Relaxed surfaces of Hg2BeTe3 (Cc)

Miller indices refer to the conventional cell with roughly a = 7.6 Å, b = 13.2 Å, c = 7.6 Å, beta = 109.0°. A slab's termination, or an adsorbate's site, needn't be the most stable one. Unless it was free, the lattice is the bulk crystal's, which may come from another functional.

A (13-3) slab (10 Be, 20 Hg and 30 Te atoms), relaxed in r2SCAN+rVV10 with the first 12 atoms held:
60
Lattice="13.1393 0 0 -4.3678 12.4896 0 0 0 23.5385" pbc="T T F"
Te 2.923 8.581 11.496
Be 0.868 0.74 11.704
Hg 9.627 0.771 11.746
Te 7.54 2.678 11.734
Hg 9.662 6.932 11.698
Hg 5.395 0.854 11.815
Te 2.873 2.123 11.764
Te 12.061 2.203 11.817
Be 0.966 7.115 11.794
Hg 5.303 7.086 11.795
Te -1.089 8.424 11.8
Te 7.544 8.768 12.042
Te 2.81 2.265 7.066
Te 12.113 2.284 7.138
Te -1.692 8.523 7.116
Te 7.715 8.57 7.172
Te 3.09 8.975 7.321
Te 7.464 2.772 7.429
Hg 5.229 1.233 7.936
Hg 9.69 1.222 7.937
Hg 5.298 7.449 7.937
Hg 0.772 7.602 7.911
Be 0.903 1.177 7.97
Be 9.57 7.331 7.956
Hg 3.01 3.752 9.436
Te 9.499 5.405 9.364
Hg -1.223 3.836 9.485
Be 7.49 3.956 9.548
Hg -1.35 10.046 9.471
Be 3.039 10.096 9.476
Hg 7.524 10.068 9.532
Te 5.423 5.258 9.61
Te 1.073 11.531 9.616
Te 5.058 11.482 9.569
Te -3.469 11.957 9.625
Te 0.927 5.622 9.846
Te -3.58 11.67 13.657
Be 7.469 3.896 13.909
Te 9.533 5.214 13.941
Te 1.021 5.747 13.863
Te 5.499 5.335 13.975
Hg 3.14 9.916 13.992
Be 7.567 10.254 14.012
Te 5.481 11.532 13.989
Hg 3.121 3.786 14.062
Hg -1.234 10.114 14.118
Hg -1.11 3.851 14.157
Te 1.011 11.846 14.185
Be 5.343 1.292 15.527
Hg 1.047 1.108 15.622
Hg 9.722 1.283 15.641
Be 0.984 7.421 15.551
Hg 9.768 7.444 15.557
Hg 5.396 7.568 15.649
Te 7.299 2.583 15.954
Te 7.632 9.106 16.154
Te 3.4 2.3 16.449
Te -0.957 8.494 16.418
Te 2.904 8.509 16.419
Te 12 2.502 16.614

A (110) slab (4 Be, 8 Hg and 12 Te atoms), relaxed in r2SCAN+rVV10 with the first 9 atoms held:
24
Lattice="7.5302 0 0 -1.2013 7.5433 0 0 0 25.831" pbc="T T F"
Te 2.485 4.76 10.888
Hg 3.892 2.369 11.374
Te 6.582 2.889 11.992
Hg 0.141 0.327 12.394
Te 2.713 0.853 13.437
Hg 2.705 5.836 13.492
Te 5.276 6.42 14.504
Hg 6.455 3.864 14.64
Te 1.615 4.095 15.414
Te 3.613 5.184 7.063
Hg 5.098 3.106 7.837
Te 0.313 3.22 8.039
Hg 1.196 0.807 8.914
Te 3.993 0.739 9.073
Be 3.808 6.059 9.221
Te 6.195 6.239 10.114
Be 0.159 4.256 10.225
Be 2.565 1.821 15.634
Te 5.048 1.945 16.233
Be 5.413 7.526 16.681
Hg 1.79 6.148 17.268
Te 1.294 0.757 17.421
Hg 4.864 4.071 17.804
Te 4.28 6.5 18.641

A (31-1) slab (10 Be, 20 Hg and 30 Te atoms), relaxed in r2SCAN+rVV10 with the first 20 atoms held:
60
Lattice="9.8466 0 0 4.1087 14.6986 0 0 0 25.9977" pbc="T T F"
Te 11.811 13.674 11.11
Hg 5.603 0.85 11.34
Be 7.743 8.316 11.342
Te 9.643 6.707 11.442
Hg 8.716 4.136 12.125
Hg 10.611 11.316 12.081
Te 2.67 9.257 12.202
Te 0.997 2.311 12.307
Te 5.899 12.675 12.767
Te 3.383 5.338 13.002
Be 11.531 7.161 12.958
Hg 13.69 14.596 13.009
Te 6.804 8.464 13.586
Be 2.737 3.105 13.817
Hg 4.705 10.338 13.815
Te 4.637 1.496 13.917
Hg 5.604 6.106 14.556
Hg 7.818 13.624 14.6
Te 7.51 4.046 14.677
Te 9.946 11.799 14.783
Te 8.852 4.703 6.967
Te 11.349 12.701 7.056
Te 11.723 8.418 7.552
Te 9.408 0.994 7.91
Hg 9.292 13.89 8.142
Hg 7.248 6.374 8.17
Be 8.208 2.945 8.43
Te 2.985 4.27 8.36
Hg 10.172 10.486 8.43
Te 4.887 11.963 8.807
Hg 10.798 6.139 8.892
Be 12.86 13.548 8.889
Hg 1.457 2.281 9.479
Hg 3.52 9.658 9.468
Te 5.82 7.692 9.944
Te 7.454 14.635 9.865
Te 6.756 3.246 10.306
Hg 4.524 5.165 10.448
Te 8.358 10.591 10.519
Be 6.588 12.398 10.464
Te 10.62 7.293 15.235
Te 8.195 0.077 15.472
Be 6.538 1.951 15.497
Hg 8.739 9.379 15.562
Te 1.573 3.419 16.001
Hg 2.988 8.334 16.423
Te 3.762 11.004 16.36
Be 11.637 12.531 16.418
Hg 0.864 0.768 16.459
Hg 8.821 5.124 16.814
Hg 3.941 3.784 17.237
Be 5.928 11.383 17.246
Te 4.889 6.555 17.342
Te 6.772 13.613 17.324
Te 6.147 2.378 17.889
Te 7.463 9.798 18.035
Be 6.955 7.492 18.183
Hg 9.674 14.464 18.279
Te 10.959 12.204 18.656
Te 8.618 6.208 19.198

A (22-1) slab (8 Be, 16 Hg and 24 Te atoms), relaxed in r2SCAN+rVV10 with the first 17 atoms held:
48
Lattice="7.6383 0 0 -1.3723 14.4814 0 0 0 26.9803" pbc="T T F"
Be 1.002 12.848 11.169
Te 0.857 10.388 11.535
Be 6.285 9.334 11.798
Hg 3.817 5.774 12.314
Te 6.4 6.898 12.31
Hg 1.206 2.259 12.881
Te 3.908 3.04 12.95
Te -0.051 13.926 13.084
Hg 4.871 13.203 13.373
Te 5.043 10.394 13.608
Hg 2.333 9.648 13.818
Te 2.138 6.887 14.294
Be -0.183 6.154 14.407
Te -0.327 3.694 14.774
Be 5.1 2.64 15.037
Te 5.215 0.204 15.549
Hg 1.26 13.561 15.552
Te 1.063 9.743 6.848
Hg 6.856 7.998 7.607
Te 5.931 5.448 7.687
Te 3.419 2.578 8.262
Be 3.826 4.903 8.67
Te 0.205 13.626 8.974
Hg 2.34 9.437 9.199
Be 1.531 1.523 9.253
Hg 5.556 12.31 9.603
Te 5.125 9.607 9.653
Te 2.518 6.427 9.885
Hg -0.115 5.509 10.035
Hg 4.837 1.765 10.519
Te -0.115 2.688 10.457
Te 3.377 13.513 11.039
Hg 6.148 10.133 16.166
Te 1.295 10.848 16.219
Te 6.38 7.271 16.296
Hg 3.64 6.587 16.65
Te 3.84 3.711 16.872
Hg 1.015 3.238 17.178
Te 0.754 0.305 17.368
Be 4.749 13.798 17.721
Be 2.897 10.146 17.798
Hg 0.487 6.706 18.347
Te 4.843 11.425 18.258
Hg 2.878 0.223 18.942
Hg 5.61 3.056 18.876
Te 2.83 8.049 18.929
Te 0.294 4.25 19.697
Te 5.354 0.379 19.834

A (110) slab (8 Be, 16 Hg and 24 Te atoms), relaxed in r2SCAN+rVV10 with the first 18 atoms held:
48
Lattice="7.6383 0 0 2.3686 14.8729 0 0 0 26.9295" pbc="T T F"
Hg 2.912 3.221 11.374
Hg 4.096 10.657 11.374
Te 3.002 0.482 11.992
Te 4.187 7.918 11.992
Hg 1.485 7.245 12.394
Hg 2.67 14.682 12.394
Te 1.6 4.623 13.437
Te 2.785 12.06 13.437
Hg 6.522 3.847 13.492
Hg 7.707 11.284 13.492
Te 6.694 1.216 14.504
Te 7.879 8.653 14.504
Hg 3.985 0.454 14.64
Hg 5.169 7.89 14.64
Te 4.974 5.197 15.414
Te 6.158 12.634 15.414
Be 2.653 4.488 15.631
Be 3.837 11.924 15.631
Te 6.763 10.7 7.112
Hg 4.928 8.909 7.658
Te 4.232 6.361 8.15
Te 5.539 14.724 8.21
Hg 3.665 12.929 8.584
Te 1.354 3.213 8.983
Hg 1.596 5.948 9.031
Te 2.521 10.534 9.001
Be 7.726 10.313 9.233
Te 6.554 0.176 10.011
Be 6.958 2.526 9.966
Te 7.544 7.838 10.123
Be 6.638 14.177 10.232
Be 5.395 6.605 10.265
Te 5.522 4.202 10.949
Te 6.692 11.739 10.942
Te 2.307 2.125 16.301
Te 3.671 9.511 16.395
Be 1.383 8.525 16.633
Be 7.757 0.861 16.665
Te 1.333 6.022 17.06
Hg 8.164 12.117 17.233
Te 2.932 13.435 17.375
Hg 6.376 4.723 17.825
Hg 4.433 1.855 17.859
Hg 5.595 8.763 18.229
Te 8.151 9.661 18.593
Te 6.929 2.063 18.69
Hg 3.217 6.113 18.9
Te 5.564 6.456 20.006
